Relaxed structures from a DFT study of interstitial C at the C core of the basal 30° Shockley partial in SiC (P63mc)

They can include metastable forms and reference structures, such as a clean host or a free molecule. Learned potentials proposed many of the starting structures, and made any amorphous part.

The defect in the dipole's cell (C449Si448, charge +2), relaxed in r2SCAN:
897
Lattice="19.1785 -20.1684 -0.681 18.2296 20.1684 0.7312 0 0 12.3107" pbc="T T T"
Si 20.824 -2.2 0.13
C 15.395 -0.334 0.077
Si 11.988 0.323 0.102
C 17.267 -17.958 0.193
Si 20.825 -17.331 0.198
C 20.899 -5.354 0.24
Si 19.111 -4.731 0.226
C 19.055 -2.835 0.154
C 24.434 -2.801 0.183
Si 15.503 -2.225 0.187
Si 26.21 -2.138 0.196
C 10.211 -0.5 0.171
C 15.551 -15.435 0.286
C 20.884 -15.442 0.251
Si 19.108 -14.809 0.261
C 19.14 -12.914 0.291
C 24.499 -12.925 0.315
Si 15.585 -12.291 0.324
Si 20.923 -12.289 0.292
C 15.593 -10.404 0.323
C 20.932 -10.398 0.302
Si 17.371 -9.775 0.301
Si 22.714 -9.762 0.324
C 17.364 -7.88 0.283
C 22.707 -7.862 0.317
Si 15.587 -7.267 0.297
Si 20.921 -7.245 0.283
C 15.565 -5.377 0.268
Si 13.79 -4.765 0.309
Si 24.476 -4.697 0.277
C 13.741 -2.864 0.267
C 13.805 -12.904 0.364
C 10.257 -10.389 0.426
C 26.288 -10.404 0.385
Si 12.038 -9.779 0.375
C 12.034 -7.89 0.355
Si 10.255 -7.293 0.417
Si 26.285 -7.211 0.392
C 10.251 -5.403 0.425
C 26.281 -5.301 0.358
Si 10.245 -2.453 0.433
Si 28.07 -9.767 0.451
C 28.067 -7.857 0.477
Si 8.468 -4.804 0.505
Si 29.894 -4.699 0.544
C 31.672 -5.352 0.597
C 8.474 -2.902 0.556
C 29.939 -2.803 0.604
C 3.218 -2.845 0.668
Si 4.988 -2.224 0.657
Si 31.751 -2.192 0.69
Si 8.534 0.302 0.738
C 5.074 -0.327 0.754
C 31.879 -0.298 0.837
Si 3.313 0.314 0.779
Si 35.415 0.32 0.839
Si 30.141 0.343 0.91
C 3.421 2.203 0.877
Si 7.02 2.81 0.949
C 8.83 2.128 1.01
C 30.201 2.242 1.025
Si 33.736 2.844 0.962
C 7.084 4.692 1
Si 5.292 5.346 0.968
Si 7.109 7.864 1.042
Si 28.48 2.971 1.142
Si 10.698 5.302 1.128
Si 32.016 5.373 1.069
C 10.689 7.209 1.125
C 28.49 4.828 1.163
Si 26.71 5.419 1.24
C 26.708 7.299 1.231
Si 12.473 7.856 1.206
Si 28.488 7.902 1.172
C 12.464 9.752 1.216
Si 24.925 10.396 1.227
C 24.928 12.282 1.223
Si 12.472 12.923 1.248
C 24.999 2.252 1.314
C 12.498 4.687 1.259
C 23.183 4.753 1.321
Si 16.083 5.352 1.326
Si 21.407 5.372 1.341
C 16.053 7.245 1.283
C 21.384 7.265 1.309
Si 17.83 7.877 1.303
Si 23.154 7.895 1.284
C 17.818 9.764 1.292
C 23.149 9.777 1.266
Si 14.249 10.39 1.262
Si 19.596 10.398 1.292
C 14.252 12.289 1.282
C 19.602 12.292 1.3
Si 17.825 12.914 1.309
Si 23.154 12.904 1.27
C 17.851 14.804 1.341
C 23.172 14.792 1.302
Si 16.078 15.437 1.34
Si 21.403 15.428 1.339
Si 25.076 0.352 1.436
C 14.344 2.187 1.421
C 19.708 2.215 1.425
Si 12.535 2.806 1.37
Si 17.925 2.838 1.424
Si 23.226 2.865 1.37
C 17.867 4.725 1.356
C 16.13 17.333 1.401
Si 17.916 17.963 1.419
C 23.345 -0.298 1.524
Si 19.815 0.32 1.53
C 17.999 19.858 1.498
C 18.062 -0.323 1.568
Si 14.495 0.3 1.606
C 19.927 -17.96 1.723
Si 18.16 -17.329 1.74
C 16.397 -2.849 1.725
C 21.733 -2.824 1.692
Si 18.16 -2.213 1.681
Si 23.505 -2.182 1.687
C 12.703 -0.365 1.707
C 18.213 -15.44 1.794
Si 16.443 -14.806 1.824
Si 21.784 -14.811 1.8
C 21.817 -12.915 1.829
Si 18.251 -12.291 1.834
C 18.261 -10.403 1.839
Si 20.04 -9.769 1.838
C 14.699 -7.885 1.845
C 20.032 -7.873 1.823
Si 18.252 -7.256 1.815
C 18.229 -5.367 1.777
C 23.584 -5.335 1.818
Si 16.45 -4.745 1.789
Si 21.786 -4.719 1.773
C 27.207 -2.722 1.815
Si 12.857 -2.254 1.813
C 16.47 -12.913 1.854
Si 12.924 -12.279 1.913
Si 23.603 -12.29 1.852
C 12.928 -10.398 1.905
C 23.61 -10.396 1.869
Si 14.705 -9.778 1.866
Si 25.393 -9.758 1.914
C 25.389 -7.849 1.92
Si 12.922 -7.281 1.883
Si 23.599 -7.23 1.86
C 12.906 -5.39 1.867
Si 27.192 -4.655 1.903
Si 9.364 -9.779 1.974
C 9.362 -7.897 1.961
Si 7.586 -7.285 2.024
Si 28.966 -7.223 2.034
Si 11.132 -4.798 1.963
C 11.098 -2.87 1.989
C 7.594 -5.402 2.05
C 28.975 -5.319 2.051
Si 5.828 -4.757 2.11
Si 7.635 -2.265 2.147
Si 29.052 -2.16 2.144
Si 32.579 -4.723 2.16
C 5.864 -2.86 2.172
C 32.631 -2.826 2.228
Si 2.339 -2.21 2.219
Si 34.427 -2.202 2.268
C 7.76 -0.368 2.261
C 2.416 -0.314 2.297
Si 0.658 0.319 2.318
Si 5.974 0.297 2.308
Si 27.636 0.55 2.347
C 34.518 -0.307 2.367
Si 32.759 0.329 2.403
Si 4.326 2.828 2.437
C 29.274 -0.294 2.455
C 6.11 2.18 2.454
C 32.843 2.219 2.496
C 4.388 4.716 2.49
Si 9.781 2.741 2.641
Si 31.09 2.86 2.566
C 9.79 4.647 2.631
C 31.124 4.75 2.614
Si 7.996 5.317 2.565
C 8.007 7.222 2.587
C 27.62 2.369 2.705
Si 29.369 5.417 2.694
C 29.376 7.296 2.703
Si 9.791 7.853 2.655
C 9.787 9.754 2.68
Si 11.569 10.394 2.746
Si 25.853 2.917 2.824
C 25.828 4.791 2.797
Si 13.402 5.337 2.802
Si 24.055 5.396 2.844
C 13.376 7.231 2.76
C 18.722 7.255 2.849
C 24.043 7.282 2.82
Si 15.157 7.869 2.81
Si 20.495 7.884 2.845
Si 25.818 7.901 2.777
C 15.144 9.758 2.807
C 20.486 9.77 2.829
C 25.815 9.778 2.758
Si 16.926 10.394 2.829
Si 22.261 10.4 2.81
C 11.569 12.299 2.772
C 16.931 12.29 2.843
C 22.267 12.291 2.812
Si 15.151 12.915 2.831
Si 20.492 12.912 2.84
C 11.606 2.133 2.894
C 22.358 2.229 2.928
Si 15.251 2.829 2.95
Si 20.582 2.848 2.95
C 15.193 4.713 2.865
C 20.529 4.736 2.891
Si 18.75 5.362 2.888
C 15.177 14.806 2.863
C 20.515 14.801 2.872
Si 18.744 15.434 2.889
C 18.792 17.329 2.947
C 26.055 -0.248 2.989
Si 22.452 0.335 3.043
C 17.043 2.205 2.972
C 15.421 -0.339 3.13
C 20.704 -0.312 3.088
Si 17.169 0.311 3.086
C 19.055 -2.836 3.234
Si 20.822 -2.2 3.21
C 17.267 -17.957 3.27
Si 20.825 -17.33 3.275
C 20.884 -15.442 3.328
Si 19.108 -14.809 3.338
C 15.571 -5.381 3.343
C 20.899 -5.355 3.319
Si 19.112 -4.732 3.305
C 13.758 -2.875 3.332
C 24.45 -2.788 3.26
Si 15.511 -2.229 3.256
Si 26.238 -2.118 3.28
Si 11.797 0.258 3.295
C 15.551 -15.435 3.363
C 13.806 -12.904 3.441
C 19.14 -12.914 3.368
C 24.498 -12.923 3.393
Si 15.585 -12.291 3.401
Si 20.923 -12.289 3.369
C 15.594 -10.406 3.399
C 20.932 -10.399 3.38
Si 17.371 -9.776 3.378
Si 22.714 -9.763 3.401
C 12.035 -7.896 3.432
C 17.366 -7.882 3.359
C 22.707 -7.863 3.395
Si 15.59 -7.269 3.375
Si 20.921 -7.246 3.361
C 26.283 -5.301 3.434
Si 13.797 -4.771 3.384
Si 24.481 -4.69 3.354
C 10.256 -10.39 3.504
C 26.288 -10.404 3.463
Si 12.038 -9.782 3.451
Si 28.07 -9.766 3.529
Si 10.253 -7.302 3.488
Si 26.286 -7.211 3.469
C 10.247 -5.426 3.497
C 28.067 -7.857 3.554
Si 8.475 -4.8 3.59
Si 29.893 -4.7 3.626
Si 10.227 -2.326 3.613
C 31.672 -5.352 3.675
C 8.474 -2.92 3.654
C 3.212 -2.846 3.742
C 29.935 -2.804 3.694
Si 4.982 -2.224 3.73
Si 31.746 -2.188 3.775
C 5.059 -0.328 3.812
Si 3.307 0.314 3.845
C 31.859 -0.294 3.934
Si 8.582 0.269 3.873
Si 35.416 0.321 3.917
Si 30.101 0.351 4.006
C 3.419 2.203 3.954
Si 7.025 2.811 4.032
Si 33.736 2.845 4.039
Si 5.292 5.348 4.046
C 10.215 -0.508 4.15
C 8.807 2.139 4.096
C 30.204 2.24 4.109
C 7.079 4.696 4.079
Si 32.017 5.373 4.147
Si 7.108 7.864 4.12
Si 28.474 2.927 4.228
C 28.486 4.803 4.244
Si 10.702 5.304 4.201
C 10.691 7.212 4.202
Si 28.487 7.903 4.25
C 12.505 4.688 4.328
Si 26.712 5.413 4.318
C 26.709 7.295 4.309
Si 12.474 7.857 4.283
C 12.465 9.753 4.294
C 23.149 9.776 4.343
Si 14.249 10.391 4.339
Si 24.925 10.395 4.305
C 24.928 12.281 4.301
Si 12.472 12.923 4.326
Si 23.154 12.904 4.347
C 24.999 2.261 4.389
Si 12.547 2.803 4.423
Si 23.227 2.865 4.445
C 17.867 4.725 4.434
C 23.183 4.754 4.398
Si 16.083 5.352 4.404
Si 21.407 5.373 4.418
C 16.053 7.245 4.36
C 21.384 7.265 4.386
Si 17.83 7.877 4.381
Si 23.154 7.895 4.361
C 17.818 9.764 4.37
Si 19.596 10.398 4.37
C 14.253 12.29 4.36
C 19.602 12.291 4.378
Si 17.825 12.914 4.387
C 17.851 14.803 4.419
C 23.17 14.79 4.377
Si 16.078 15.437 4.417
Si 21.402 15.428 4.415
Si 25.116 0.369 4.496
C 14.362 2.189 4.49
C 19.708 2.215 4.504
Si 17.925 2.837 4.502
C 16.13 17.332 4.478
Si 17.916 17.963 4.497
C 18.055 -0.322 4.649
C 23.365 -0.289 4.585
Si 19.81 0.32 4.61
C 17.999 19.858 4.576
C 12.857 -0.372 4.731
Si 14.551 0.298 4.653
C 19.927 -17.96 4.801
Si 18.16 -17.329 4.818
Si 21.788 -4.717 4.85
C 16.396 -2.848 4.805
C 21.736 -2.821 4.767
Si 18.158 -2.212 4.76
Si 23.51 -2.174 4.76
C 18.213 -15.44 4.872
Si 16.443 -14.807 4.902
Si 21.783 -14.809 4.877
C 16.47 -12.913 4.932
C 21.816 -12.914 4.907
Si 18.25 -12.291 4.912
Si 23.603 -12.291 4.93
C 18.26 -10.403 4.917
C 23.61 -10.397 4.948
Si 14.71 -9.783 4.943
Si 20.039 -9.769 4.916
C 14.709 -7.897 4.922
C 20.032 -7.873 4.901
Si 18.252 -7.257 4.893
Si 23.6 -7.23 4.936
C 12.932 -5.425 4.941
C 18.229 -5.367 4.855
C 23.585 -5.336 4.892
Si 16.449 -4.745 4.867
C 27.198 -2.732 4.896
Si 12.885 -2.269 4.873
Si 12.924 -12.279 4.99
C 12.93 -10.398 4.983
Si 25.393 -9.758 4.992
C 9.363 -7.896 5.04
C 25.389 -7.848 4.997
Si 12.935 -7.297 4.959
Si 11.161 -4.85 5.017
Si 27.189 -4.658 4.981
C 11.174 -3.016 5.02
Si 9.364 -9.779 5.053
Si 7.586 -7.286 5.102
Si 28.965 -7.225 5.112
C 7.589 -5.407 5.128
C 28.973 -5.323 5.13
Si 5.823 -4.761 5.186
Si 32.581 -4.724 5.237
C 5.839 -2.871 5.248
Si 7.593 -2.255 5.207
Si 29.022 -2.148 5.223
C 32.635 -2.829 5.304
Si 2.341 -2.211 5.297
Si 34.43 -2.202 5.344
C 7.606 -0.36 5.314
C 2.423 -0.314 5.376
C 34.525 -0.307 5.442
Si 0.66 0.318 5.397
Si 5.914 0.305 5.378
C 29.162 -0.263 5.516
Si 32.771 0.33 5.472
C 6.095 2.187 5.531
Si 4.322 2.835 5.514
C 32.847 2.22 5.574
Si 31.095 2.862 5.64
C 4.385 4.721 5.568
Si 8 5.315 5.638
Si 9.801 2.748 5.691
C 9.797 4.652 5.705
C 31.126 4.751 5.691
C 8.008 7.221 5.664
Si 9.792 7.853 5.731
C 27.591 2.373 5.778
Si 29.371 5.419 5.763
C 13.375 7.23 5.838
C 29.377 7.297 5.777
C 9.787 9.754 5.758
C 25.815 9.778 5.836
Si 11.57 10.394 5.823
C 10.249 -0.517 5.909
C 11.642 2.154 5.949
Si 25.838 2.928 5.899
C 15.193 4.713 5.945
C 25.822 4.798 5.877
Si 13.401 5.333 5.877
Si 24.052 5.399 5.921
C 18.722 7.255 5.927
C 24.041 7.284 5.898
Si 15.156 7.868 5.888
Si 20.495 7.884 5.923
Si 25.817 7.901 5.853
C 15.144 9.758 5.884
C 20.486 9.77 5.907
Si 16.926 10.394 5.907
Si 22.261 10.4 5.887
C 11.569 12.299 5.85
C 16.931 12.29 5.921
C 22.267 12.291 5.89
Si 15.152 12.914 5.909
Si 20.492 12.912 5.918
C 15.178 14.805 5.941
C 20.515 14.801 5.95
C 25.949 -0.285 6.045
C 22.362 2.229 6.006
Si 15.25 2.828 6.022
Si 20.584 2.847 6.028
C 20.53 4.735 5.969
Si 18.75 5.362 5.965
Si 18.744 15.434 5.967
C 18.792 17.329 6.026
Si 22.463 0.335 6.112
Si 27.59 0.554 6.141
C 17.042 2.205 6.052
C 15.418 -0.335 6.222
C 20.712 -0.312 6.163
Si 11.882 0.27 6.17
Si 17.167 0.312 6.176
C 17.266 -17.958 6.349
C 19.057 -2.835 6.311
C 24.433 -2.801 6.339
Si 15.511 -2.226 6.338
Si 20.825 -2.2 6.286
Si 20.824 -17.33 6.353
C 15.551 -15.435 6.441
C 20.884 -15.442 6.406
Si 19.108 -14.808 6.416
C 19.14 -12.914 6.446
Si 20.923 -12.289 6.447
C 17.366 -7.882 6.438
Si 20.922 -7.245 6.438
C 15.571 -5.38 6.423
C 20.9 -5.355 6.396
Si 19.112 -4.732 6.382
Si 24.475 -4.697 6.432
C 13.758 -2.872 6.416
Si 26.21 -2.138 6.351
C 13.805 -12.904 6.52
C 24.501 -12.927 6.47
Si 15.585 -12.291 6.48
C 15.594 -10.406 6.479
C 20.932 -10.399 6.458
C 26.288 -10.404 6.54
Si 12.038 -9.782 6.53
Si 17.371 -9.776 6.457
Si 22.714 -9.762 6.479
C 12.035 -7.896 6.51
C 22.708 -7.862 6.472
Si 15.589 -7.269 6.451
Si 26.285 -7.211 6.547
C 26.281 -5.301 6.514
Si 13.797 -4.769 6.458
Si 10.251 -2.327 6.478
C 10.257 -10.391 6.583
Si 28.07 -9.767 6.607
C 28.067 -7.857 6.633
Si 10.254 -7.301 6.569
C 10.249 -5.424 6.57
Si 8.478 -4.794 6.651
Si 29.894 -4.699 6.699
C 8.489 -2.908 6.695
Si 8.662 0.252 6.747
C 31.672 -5.352 6.753
C 3.212 -2.847 6.824
C 29.939 -2.803 6.759
Si 4.981 -2.226 6.807
Si 31.752 -2.192 6.846
C 5.053 -0.33 6.903
Si 3.303 0.314 6.934
C 31.879 -0.298 6.993
Si 35.414 0.32 6.996
C 3.418 2.203 7.032
Si 30.141 0.343 7.066
C 8.848 2.111 7.149
Si 7.041 2.793 7.095
Si 33.735 2.844 7.118
Si 5.297 5.342 7.121
C 30.201 2.242 7.181
C 7.088 4.684 7.154
Si 32.016 5.373 7.225
Si 7.109 7.864 7.196
Si 28.48 2.971 7.297
C 28.49 4.828 7.318
Si 10.701 5.304 7.276
C 10.69 7.211 7.28
Si 28.487 7.901 7.328
C 12.502 4.688 7.41
Si 26.71 5.419 7.395
C 16.053 7.245 7.438
C 26.708 7.298 7.387
Si 12.474 7.856 7.361
Si 23.154 7.895 7.439
C 12.465 9.752 7.371
C 17.818 9.764 7.448
C 23.149 9.776 7.421
Si 14.249 10.391 7.417
Si 19.596 10.398 7.448
Si 24.925 10.395 7.383
C 14.253 12.289 7.438
C 24.927 12.28 7.379
Si 12.472 12.923 7.404
Si 23.154 12.903 7.426
C 24.999 2.252 7.47
Si 12.545 2.804 7.486
Si 23.226 2.864 7.526
C 17.867 4.725 7.512
C 23.183 4.753 7.477
Si 16.083 5.352 7.481
Si 21.407 5.372 7.497
C 21.384 7.264 7.464
Si 17.83 7.877 7.459
C 19.602 12.291 7.456
Si 17.825 12.914 7.465
C 17.851 14.803 7.497
C 23.17 14.79 7.457
Si 16.077 15.437 7.495
Si 21.402 15.427 7.494
Si 25.076 0.352 7.591
C 14.352 2.189 7.568
C 19.709 2.215 7.581
Si 17.926 2.838 7.579
C 16.129 17.332 7.557
Si 17.915 17.963 7.575
C 18.063 -0.323 7.726
C 23.345 -0.298 7.68
Si 14.502 0.302 7.723
Si 19.815 0.32 7.688
C 17.997 19.858 7.655
C 21.733 -2.823 7.848
Si 18.16 -2.212 7.838
Si 23.505 -2.182 7.843
C 12.723 -0.362 7.784
C 19.927 -17.96 7.878
Si 18.16 -17.329 7.896
C 18.213 -15.44 7.95
C 18.229 -5.366 7.933
Si 16.45 -4.744 7.944
Si 21.786 -4.719 7.929
C 16.398 -2.848 7.882
Si 12.862 -2.251 7.939
Si 16.443 -14.806 7.98
Si 21.785 -14.812 7.954
C 16.47 -12.913 8.01
C 21.818 -12.916 7.984
Si 18.251 -12.291 7.99
Si 23.603 -12.291 8.006
C 18.261 -10.403 7.995
C 23.61 -10.397 8.024
Si 14.706 -9.778 8.021
Si 20.04 -9.769 7.993
C 14.699 -7.885 8
C 20.032 -7.873 7.979
Si 12.922 -7.281 8.035
Si 18.252 -7.256 7.97
Si 23.599 -7.23 8.016
C 12.908 -5.39 8.016
C 23.583 -5.335 7.974
C 27.207 -2.722 7.97
Si 12.924 -12.278 8.069
C 12.928 -10.398 8.061
Si 9.364 -9.779 8.13
Si 25.393 -9.759 8.069
C 9.362 -7.897 8.118
C 25.389 -7.849 8.075
Si 11.134 -4.798 8.078
Si 27.192 -4.655 8.059
C 11.101 -2.869 8.065
Si 7.586 -7.284 8.177
Si 28.966 -7.224 8.189
C 7.594 -5.401 8.2
C 28.976 -5.319 8.206
Si 5.828 -4.758 8.261
Si 32.579 -4.723 8.316
C 5.866 -2.86 8.32
Si 7.639 -2.269 8.26
Si 29.052 -2.16 8.299
C 7.773 -0.371 8.333
C 32.63 -2.826 8.384
Si 2.339 -2.21 8.375
Si 34.427 -2.202 8.423
Si 5.975 0.294 8.425
C 2.415 -0.315 8.455
C 34.518 -0.307 8.523
Si 0.658 0.319 8.476
Si 27.636 0.55 8.503
C 29.274 -0.294 8.61
Si 32.759 0.329 8.559
C 6.117 2.175 8.603
Si 4.328 2.826 8.587
C 4.391 4.714 8.645
C 32.843 2.219 8.652
Si 31.09 2.86 8.722
Si 7.998 5.315 8.713
C 8.008 7.22 8.741
Si 9.784 2.74 8.759
C 9.794 4.644 8.781
C 31.124 4.75 8.77
Si 29.369 5.417 8.85
Si 9.792 7.853 8.809
C 9.787 9.753 8.836
C 27.62 2.369 8.86
C 13.375 7.229 8.916
C 29.376 7.296 8.859
Si 25.818 7.901 8.932
C 25.815 9.778 8.914
Si 11.569 10.393 8.901
C 11.569 12.298 8.928
C 11.626 2.149 9.034
Si 25.853 2.917 8.979
C 15.192 4.712 9.022
C 20.528 4.736 9.047
C 25.828 4.791 8.953
Si 13.401 5.334 8.953
Si 18.749 5.362 9.044
Si 24.055 5.396 8.999
C 18.721 7.254 9.005
C 24.043 7.282 8.976
Si 15.156 7.868 8.966
Si 20.495 7.884 9.001
C 15.144 9.758 8.962
C 20.485 9.77 8.985
Si 16.925 10.394 8.984
Si 22.261 10.4 8.965
C 16.931 12.29 8.999
C 22.266 12.29 8.968
Si 15.151 12.915 8.987
Si 20.492 12.912 8.996
C 15.177 14.806 9.019
C 20.514 14.8 9.028
Si 18.744 15.434 9.045
C 26.055 -0.248 9.144
C 17.04 2.204 9.128
C 22.358 2.229 9.084
Si 15.25 2.828 9.1
Si 20.581 2.848 9.106
C 18.792 17.329 9.104
C 20.702 -0.312 9.246
Si 17.162 0.311 9.241
Si 22.451 0.335 9.2
C 15.405 -0.336 9.279
Si 11.932 0.312 9.3
C 17.267 -17.957 9.426
Si 20.827 -17.332 9.429
C 19.053 -2.835 9.391
C 24.45 -2.788 9.415
Si 15.505 -2.227 9.408
Si 20.821 -2.2 9.366
Si 26.238 -2.118 9.435
C 15.551 -15.435 9.518
C 20.885 -15.443 9.483
Si 19.109 -14.809 9.493
C 19.14 -12.914 9.524
C 24.499 -12.924 9.548
Si 20.923 -12.289 9.524
C 20.932 -10.399 9.535
Si 17.371 -9.775 9.534
C 17.364 -7.88 9.515
Si 15.587 -7.267 9.529
Si 20.921 -7.245 9.516
C 15.566 -5.377 9.498
C 20.898 -5.355 9.475
Si 13.792 -4.766 9.534
Si 19.111 -4.731 9.461
Si 24.482 -4.69 9.51
C 13.743 -2.866 9.482
C 13.806 -12.904 9.597
Si 15.585 -12.291 9.556
C 15.593 -10.404 9.555
C 26.288 -10.405 9.618
Si 12.038 -9.779 9.606
Si 22.714 -9.763 9.556
C 12.034 -7.89 9.587
C 22.707 -7.863 9.55
Si 10.255 -7.293 9.64
Si 26.286 -7.211 9.624
C 10.252 -5.404 9.644
C 26.284 -5.301 9.589
C 10.257 -10.388 9.66
Si 28.07 -9.767 9.684
C 28.067 -7.857 9.71
Si 8.467 -4.806 9.735
Si 10.24 -2.458 9.654
C 31.672 -5.352 9.831
Si 29.893 -4.7 9.781
C 8.473 -2.908 9.792
C 29.935 -2.805 9.849
C 3.218 -2.845 9.897
Si 4.99 -2.225 9.878
Si 31.746 -2.188 9.93
C 10.256 -0.489 9.868
Si 8.471 0.324 9.93
C 5.081 -0.328 9.957
Si 3.316 0.313 9.997
C 31.859 -0.294 10.089
Si 35.417 0.321 10.073
C 3.423 2.201 10.107
Si 30.101 0.351 10.161
C 8.816 2.136 10.23
Si 7.016 2.82 10.178
Si 33.736 2.845 10.195
C 7.081 4.697 10.232
Si 5.291 5.349 10.199
C 30.204 2.24 10.265
Si 32.017 5.373 10.302
Si 7.109 7.863 10.274
Si 28.474 2.927 10.384
C 28.486 4.803 10.4
Si 10.699 5.301 10.354
C 10.689 7.208 10.358
Si 12.474 7.855 10.439
Si 28.487 7.904 10.405
C 12.464 9.751 10.449
C 24.999 2.261 10.544
C 12.501 4.687 10.487
Si 26.712 5.414 10.473
C 16.052 7.244 10.516
C 21.384 7.265 10.541
C 26.709 7.296 10.464
Si 17.83 7.876 10.537
Si 23.154 7.895 10.516
C 17.817 9.764 10.525
C 23.15 9.777 10.498
Si 14.249 10.39 10.495
Si 19.596 10.397 10.526
Si 24.925 10.397 10.46
C 14.252 12.289 10.515
C 19.602 12.291 10.534
C 24.929 12.283 10.456
Si 12.471 12.923 10.482
Si 17.825 12.914 10.543
Si 23.155 12.905 10.502
C 23.173 14.792 10.532
C 14.357 2.188 10.647
Si 12.55 2.809 10.58
Si 23.227 2.866 10.6
C 17.865 4.724 10.59
C 23.183 4.754 10.553
Si 16.081 5.351 10.56
Si 21.407 5.373 10.573
C 17.851 14.803 10.574
Si 16.078 15.437 10.573
Si 21.403 15.428 10.57
C 16.131 17.332 10.634
C 23.365 -0.289 10.74
Si 25.116 0.369 10.652
C 19.705 2.214 10.66
Si 17.922 2.837 10.658
Si 17.916 17.963 10.653
C 17.999 19.858 10.733
C 18.045 -0.322 10.806
Si 14.548 0.299 10.81
Si 19.805 0.32 10.767
C 21.737 -2.821 10.923
Si 18.153 -2.212 10.916
Si 23.51 -2.174 10.915
C 12.813 -0.356 10.879
C 19.93 -17.961 10.955
Si 18.161 -17.33 10.974
C 18.214 -15.44 11.027
Si 21.783 -14.809 11.032
Si 18.25 -7.255 11.048
C 18.225 -5.365 11.011
C 23.585 -5.336 11.048
Si 16.444 -4.742 11.023
Si 21.788 -4.717 11.005
C 16.386 -2.844 10.961
Si 12.883 -2.265 11.027
Si 16.443 -14.807 11.058
C 16.47 -12.913 11.088
C 21.816 -12.914 11.062
Si 12.924 -12.277 11.146
Si 18.25 -12.291 11.068
Si 23.603 -12.29 11.085
C 12.929 -10.395 11.138
C 18.26 -10.402 11.072
C 23.61 -10.396 11.102
Si 14.708 -9.78 11.099
Si 20.039 -9.769 11.071
Si 25.393 -9.758 11.147
C 14.705 -7.891 11.078
C 20.031 -7.872 11.057
Si 12.931 -7.29 11.114
Si 23.599 -7.23 11.092
C 12.924 -5.409 11.097
Si 27.189 -4.658 11.137
C 27.198 -2.732 11.052
Si 9.366 -9.774 11.208
C 9.366 -7.886 11.195
C 25.389 -7.848 11.153
Si 11.156 -4.84 11.175
C 11.141 -2.967 11.178
C 10.215 -0.458 11.172
Si 7.586 -7.285 11.257
Si 28.965 -7.225 11.267
C 7.59 -5.4 11.282
C 28.973 -5.323 11.285
Si 5.821 -4.76 11.341
Si 32.581 -4.724 11.392
C 5.85 -2.865 11.402
Si 7.601 -2.258 11.361
Si 29.022 -2.148 11.378
C 32.635 -2.829 11.459
Si 2.346 -2.21 11.452
Si 34.43 -2.202 11.5
C 2.433 -0.314 11.53
C 7.653 -0.345 11.473
Si 5.92 0.306 11.53
C 34.525 -0.307 11.597
Si 0.665 0.318 11.552
Si 32.771 0.33 11.627
C 29.161 -0.263 11.671
C 6.1 2.188 11.684
C 32.847 2.22 11.729
Si 4.32 2.836 11.668
C 4.386 4.72 11.723
Si 31.095 2.862 11.796
C 31.126 4.752 11.846
Si 7.996 5.317 11.795
C 8.008 7.22 11.819
C 27.591 2.373 11.933
Si 9.787 2.748 11.857
C 9.793 4.645 11.861
Si 29.371 5.419 11.918
C 29.377 7.298 11.933
Si 9.792 7.852 11.887
C 9.787 9.753 11.913
C 25.822 4.799 12.032
Si 13.399 5.332 12.037
C 13.374 7.228 11.994
Si 15.156 7.867 12.043
Si 25.818 7.902 12.009
C 15.143 9.757 12.04
C 25.817 9.781 11.991
Si 11.569 10.393 11.979
Si 22.261 10.4 12.043
C 11.569 12.298 12.006
C 22.267 12.292 12.045
C 11.635 2.151 12.12
Si 25.838 2.928 12.054
C 15.19 4.711 12.102
C 20.53 4.735 12.124
Si 18.75 5.362 12.121
Si 24.052 5.4 12.077
C 18.722 7.255 12.082
C 24.042 7.285 12.053
Si 20.495 7.884 12.078
C 20.486 9.77 12.063
Si 16.925 10.394 12.062
C 16.931 12.289 12.076
Si 15.151 12.914 12.064
Si 20.492 12.913 12.073
C 15.178 14.805 12.096
C 20.516 14.802 12.105
Si 18.745 15.435 12.122
C 25.949 -0.285 12.2
C 17.037 2.204 12.209
C 22.362 2.229 12.161
Si 15.245 2.827 12.184
Si 20.583 2.847 12.183
C 18.796 17.33 12.181
C 20.711 -0.313 12.317
Si 17.157 0.311 12.335
Si 22.463 0.335 12.267
Si 27.591 0.554 12.296
